Relaxed structures: Fd-3m YIr2(110) on Fm-3m Cu(100)

1 cell of YIr2(110) on 6 of Cu(100), with [1-10] along [011]; the film is strained by +0.8% and −5.0% in the plane and +1.9% along its normal. The learned potential PET-MAD placed the film on the substrate, for up to three pairs of terminations. DFT then relaxed up to 6 Å on each side of the interface, with the rest of the substrate held and the rest of the film rigid, and the same atoms of each slab alone.

The interface (42 Cu, 20 Ir and 10 Y atoms), relaxed in r2SCAN+rVV10:
72
Lattice="5.0479 0 0 0 7.5718 0 0 0 38.4" pbc="T T F"
Cu 0 2.523 7.117
Cu 2.524 2.523 7.117
Cu 0 5.047 7.117
Cu 2.524 5.047 7.117
Cu 0 7.57 7.117
Cu 2.524 7.57 7.117
Cu 1.261 1.261 8.835
Cu 3.785 1.261 8.835
Cu 1.261 3.784 8.835
Cu 3.785 3.784 8.835
Cu 1.261 6.308 8.835
Cu 3.785 6.308 8.835
Cu 0.001 0.001 10.613
Cu 2.525 0.001 10.613
Cu 0.001 2.525 10.613
Cu 2.525 2.525 10.613
Cu 0.001 5.049 10.613
Cu 2.525 5.049 10.613
Cu 1.262 1.262 12.367
Cu 3.786 1.262 12.367
Cu 1.262 3.786 12.367
Cu 3.786 3.786 12.367
Cu 1.262 6.31 12.367
Cu 3.786 6.31 12.367
Cu 0.001 2.541 14.139
Cu 2.524 2.541 14.134
Cu 0 7.553 14.139
Cu 2.525 7.554 14.134
Cu 0.001 5.048 14.167
Cu 2.524 5.048 14.161
Cu 3.781 1.249 15.856
Cu 1.269 1.272 15.856
Cu 3.782 3.81 15.945
Cu 1.268 6.284 15.946
Cu 1.271 3.807 15.968
Cu 3.778 6.287 15.969
Cu 0.047 0.057 17.593
Cu 2.457 0.066 17.641
Cu 2.593 2.454 17.639
Cu 5.003 2.465 17.591
Cu 0.002 5.046 17.822
Cu 2.525 5.046 17.837
Ir 1.233 3.371 19.436
Ir 3.818 6.717 19.437
Ir 2.526 1.258 20.323
Y 3.775 3.996 20.493
Y 1.278 6.091 20.493
Ir 0.002 1.258 20.675
Ir 1.29 3.103 22.024
Ir 3.763 6.983 22.025
Ir 0.002 5.043 23.224
Y 1.259 0.297 23.281
Y 3.792 2.216 23.28
Ir 2.526 5.044 23.341
Ir 1.265 3.15 24.68
Ir 3.786 6.935 24.683
Ir 0.001 1.259 26.036
Ir 2.522 1.254 26.034
Y 3.787 4.083 26.035
Y 1.262 6.001 26.035
Ir 1.264 3.158 27.4
Ir 3.789 6.927 27.4
Y 1.266 0.288 28.668
Y 3.788 2.227 28.667
Ir 0.005 5.045 28.736
Ir 2.529 5.041 28.737
Ir 1.265 3.22 30.166
Ir 3.789 6.866 30.163
Ir 0.008 1.254 31.218
Ir 2.531 1.26 31.218
Y 3.793 3.936 31.381
Y 1.27 6.16 31.387

The strained slab of Fd-3m YIr2(110) alone (20 Ir and 10 Y atoms), relaxed in r2SCAN+rVV10:
30
Lattice="5.0479 0 0 0 7.5718 0 0 0 25.6" pbc="T T F"
Ir 1.267 3.265 6.824
Ir 3.792 6.801 6.825
Y 3.791 4.001 7.83
Y 1.268 6.067 7.829
Ir 0.006 1.247 7.997
Ir 2.53 1.249 7.981
Ir 1.268 3.137 9.401
Ir 3.79 6.931 9.402
Y 1.266 0.287 10.659
Y 3.791 2.208 10.659
Ir 0.004 5.034 10.665
Ir 2.528 5.034 10.679
Ir 1.268 3.141 12.068
Ir 3.788 6.925 12.071
Ir 0.003 1.25 13.424
Ir 2.525 1.244 13.422
Y 3.789 4.073 13.423
Y 1.264 5.992 13.423
Ir 1.266 3.148 14.788
Ir 3.792 6.918 14.788
Y 1.268 0.278 16.056
Y 3.79 2.218 16.055
Ir 0.007 5.036 16.124
Ir 2.531 5.032 16.125
Ir 1.267 3.211 17.555
Ir 3.792 6.856 17.552
Ir 0.01 1.245 18.607
Ir 2.533 1.25 18.606
Y 3.796 3.927 18.77
Y 1.272 6.151 18.776

The interface (42 Cu, 20 Ir and 10 Y atoms), relaxed in r2SCAN+rVV10:
72
Lattice="5.0479 0 0 0 7.5718 0 0 0 38.4" pbc="T T F"
Cu 0 2.523 6.694
Cu 2.524 2.523 6.694
Cu 0 5.047 6.694
Cu 2.524 5.047 6.694
Cu 0 7.57 6.694
Cu 2.524 7.57 6.694
Cu 1.261 1.261 8.412
Cu 3.785 1.261 8.412
Cu 1.261 3.784 8.412
Cu 3.785 3.784 8.412
Cu 1.261 6.308 8.412
Cu 3.785 6.308 8.412
Cu 0.001 0.001 10.19
Cu 2.525 0.001 10.19
Cu 0.001 2.525 10.19
Cu 2.525 2.525 10.19
Cu 0.001 5.049 10.19
Cu 2.525 5.049 10.19
Cu 1.262 1.262 11.944
Cu 3.786 1.262 11.944
Cu 1.262 3.786 11.944
Cu 3.786 3.786 11.944
Cu 1.262 6.31 11.944
Cu 3.786 6.31 11.944
Cu 2.525 2.542 13.67
Cu 5.044 2.543 13.671
Cu 2.527 7.533 13.741
Cu 5.041 7.534 13.742
Cu 2.522 5.071 13.774
Cu 5.043 5.071 13.775
Cu 1.26 1.283 15.371
Cu 3.783 1.336 15.401
Cu 1.259 3.745 15.45
Cu 3.78 3.731 15.507
Cu 1.256 6.323 15.702
Cu 3.776 6.311 15.651
Cu 4.968 0.346 17.193
Cu 2.582 0.365 17.204
Cu 2.515 4.763 17.289
Cu 5.036 4.761 17.29
Cu 1.225 2.421 17.543
Cu 3.755 2.687 18.006
Ir 1.251 6.463 18.665
Ir 5.038 1.123 19.734
Y 3.775 5.971 19.74
Ir 2.51 1.114 19.764
Y 1.25 3.84 19.91
Ir 3.774 2.907 21.191
Ir 1.24 6.853 21.235
Y 3.767 0.133 22.53
Ir 2.517 4.907 22.467
Ir 5.025 4.905 22.501
Y 1.245 2.044 22.556
Ir 3.767 3.002 23.86
Ir 1.248 6.786 23.878
Ir 2.506 1.113 25.234
Ir 5.028 1.107 25.233
Y 1.244 3.937 25.233
Y 3.767 5.855 25.233
Ir 3.769 3.014 26.596
Ir 1.247 6.777 26.555
Y 3.769 0.144 27.905
Y 1.244 2.098 27.92
Ir 2.511 4.894 27.961
Ir 5.03 4.896 27.964
Ir 1.248 6.794 29.197
Ir 3.772 3.07 29.398
Ir 2.518 1.106 30.472
Ir 5.03 1.105 30.472
Y 1.248 3.807 30.744
Y 3.772 5.997 30.749
Ir 1.255 6.592 31.777

The strained slab of Fd-3m YIr2(110) alone (20 Ir and 10 Y atoms), relaxed in r2SCAN+rVV10:
30
Lattice="5.0479 0 0 0 7.5718 0 0 0 26.88" pbc="T T F"
Ir 1.222 6.555 6.885
Y 3.745 5.997 7.903
Y 1.221 3.832 7.99
Ir 2.484 1.088 8.156
Ir 5.006 1.089 8.156
Ir 3.744 3.001 9.332
Ir 1.22 6.777 9.457
Y 1.22 2.061 10.738
Ir 2.485 4.891 10.715
Ir 5.003 4.891 10.718
Y 3.743 0.12 10.757
Ir 3.744 2.969 12.053
Ir 1.22 6.803 12.085
Ir 2.481 1.099 13.447
Ir 5.002 1.094 13.446
Y 1.219 3.923 13.446
Y 3.742 5.841 13.446
Ir 3.744 3.001 14.809
Ir 1.222 6.763 14.767
Y 3.744 0.13 16.118
Y 1.219 2.084 16.133
Ir 2.485 4.88 16.174
Ir 5.004 4.882 16.177
Ir 1.222 6.78 17.41
Ir 3.746 3.056 17.611
Ir 2.492 1.092 18.685
Ir 5.004 1.091 18.685
Y 1.222 3.793 18.957
Y 3.747 5.983 18.962
Ir 1.23 6.578 19.99

The interface (42 Cu, 20 Ir and 10 Y atoms), relaxed in r2SCAN+rVV10:
72
Lattice="5.0479 0 0 0 7.5718 0 0 0 38.4" pbc="T T F"
Cu 0 2.523 6.869
Cu 2.524 2.523 6.869
Cu 0 5.047 6.869
Cu 2.524 5.047 6.869
Cu 0 7.57 6.869
Cu 2.524 7.57 6.869
Cu 1.261 1.261 8.587
Cu 3.785 1.261 8.587
Cu 1.261 3.784 8.587
Cu 3.785 3.784 8.587
Cu 1.261 6.308 8.587
Cu 3.785 6.308 8.587
Cu 0.001 0.001 10.365
Cu 2.525 0.001 10.365
Cu 0.001 2.525 10.365
Cu 2.525 2.525 10.365
Cu 0.001 5.049 10.365
Cu 2.525 5.049 10.365
Cu 1.262 1.262 12.118
Cu 3.786 1.262 12.118
Cu 1.262 3.786 12.118
Cu 3.786 3.786 12.118
Cu 1.262 6.31 12.118
Cu 3.786 6.31 12.118
Cu 0.002 0.002 13.882
Cu 2.525 0.006 13.883
Cu 0.001 2.519 13.882
Cu 2.526 2.522 13.882
Cu 5.047 5.042 13.935
Cu 2.523 5.055 13.936
Cu 1.269 1.264 15.662
Cu 3.793 1.262 15.662
Cu 1.256 3.707 15.678
Cu 3.789 3.706 15.679
Cu 1.265 6.392 15.681
Cu 3.78 6.391 15.68
Cu 2.516 5 17.264
Cu 5.04 5.096 17.267
Cu 0.012 0.202 17.453
Cu 2.535 2.324 17.453
Cu 0.014 2.732 17.719
Cu 2.539 7.359 17.733
Ir 1.281 1.268 19.549
Ir 3.805 1.268 19.551
Y 2.549 3.975 19.718
Y 0.025 6.132 19.719
Ir 0.023 3.074 20.929
Ir 2.545 7.032 20.928
Ir 1.285 5.052 22.242
Ir 3.809 5.054 22.234
Y 0.021 0.314 22.353
Y 2.546 2.22 22.353
Ir 0.022 3.153 23.595
Ir 2.546 6.954 23.595
Ir 1.281 1.264 24.988
Ir 3.807 1.27 24.989
Y 2.545 4.093 24.988
Y 0.02 6.011 24.988
Ir 0.02 3.159 26.344
Ir 2.547 6.946 26.341
Y 0.021 0.307 27.722
Y 2.544 2.227 27.721
Ir 1.284 5.057 27.732
Ir 3.807 5.052 27.736
Ir 0.024 3.15 29.008
Ir 2.547 6.957 29.011
Ir 1.284 1.264 30.39
Ir 3.811 1.273 30.381
Y 2.547 4.017 30.571
Y 0.024 6.09 30.57
Ir 0.028 3.303 31.588
Ir 2.552 6.813 31.588

The strained slab of Fd-3m YIr2(110) alone (20 Ir and 10 Y atoms), relaxed in r2SCAN+rVV10:
30
Lattice="5.0479 0 0 0 7.5718 0 0 0 25.6" pbc="T T F"
Y 2.551 3.941 6.848
Y 0.026 6.18 6.848
Ir 1.289 1.276 6.932
Ir 3.813 1.274 6.931
Ir 0.026 3.174 8.081
Ir 2.55 6.948 8.081
Ir 1.288 5.06 9.429
Ir 3.812 5.06 9.432
Y 0.025 0.312 9.547
Y 2.55 2.236 9.547
Ir 0.026 3.146 10.776
Ir 2.549 6.975 10.776
Ir 1.284 1.271 12.178
Ir 3.81 1.277 12.179
Y 2.548 4.1 12.178
Y 0.024 6.019 12.179
Ir 0.024 3.166 13.534
Ir 2.551 6.953 13.531
Y 0.024 0.314 14.912
Y 2.547 2.235 14.911
Ir 1.288 5.064 14.923
Ir 3.811 5.059 14.927
Ir 0.027 3.157 16.199
Ir 2.55 6.964 16.201
Ir 1.288 1.271 17.58
Ir 3.814 1.28 17.571
Y 2.55 4.024 17.761
Y 0.027 6.097 17.76
Ir 0.032 3.31 18.778
Ir 2.556 6.82 18.779
